Crystal record: Sr3Rh4Zn2 (C2/m)

The starting structure is a guess, made by putting other elements into another crystal's structure, and relaxing or resizing it with learned potentials.

Method
VASP relaxed the cell in r2SCAN, with PBE PAW potentials (Zn, Sr_sv, Rh_pv), a 450 eV cutoff, Gaussian smearing of 0.1 eV. That geometry also served for MS-PBEl (VASP). A copy was also relaxed with PBEsol (GPAW) and the machine-learned potential PET-OMAD-S.

Computing times, on virtual CPUs of a shared Intel Xeon server
Method | k-points | One run
r2SCAN (VASP) | 8×8×4 | not given
PBEsol (GPAW) | 8×8×4 | 4 min on 8 CPUs
MS-PBEl (VASP) | 8×8×4 | not given
PET-OMAD-S | n/a | under 1 s on 1 CPU
One run is the wall time to compute the 9-atom cell from scratch, at fixed geometry with those k-points, plus any analysis of its bands, orbitals and charges, which differs between methods.

MS-PBEl is a meta-GGA “made simple”, meant for molecules on metals. The density of states is a broadened average over interpolated bands, and can be 20% or more from the value at the Fermi level itself.

Structure
The crystal is monoclinic (C2/m). Its primitive cell in extended XYZ format, in Å:
9
Lattice="5.4915 -2.1714 0.0528 5.4915 2.1714 0.0528 -1.6418 0 8.3686" pbc="T T T"
Zn 3.296 0 1.925
Zn 6.045 0 6.55
Sr 0 0 0
Sr 3.058 0 5.257
Sr 6.283 0 3.217
Rh -0.142 0 5.316
Rh 9.483 0 3.158
Rh 1.196 0 7.752
Rh 8.145 0 0.722

Properties
Formation energy (eV/atom): r2SCAN gives −0.377, PBEsol gives −0.296, PET-OMAD-S gives −0.298
Volume per atom (Å³): r2SCAN gives 22.22, PBEsol gives 21.73, PET-OMAD-S gives 21.48
Bulk modulus (GPa): PET-OMAD-S gives 76
Density of states at E_F (states/eV per atom): r2SCAN gives 0.76, PBEsol gives 0.87, MS-PBEl gives 0.83
Shear modulus (GPa): PET-OMAD-S gives 31
Debye temperature from elasticity (K): PET-OMAD-S gives 252

It has no band gap in r2SCAN, and the states at the Fermi level are mainly Rh d.

Stability
At 0 K, local-orbital PBEsol in the program SIESTA finds no imaginary vibration at the zone centre.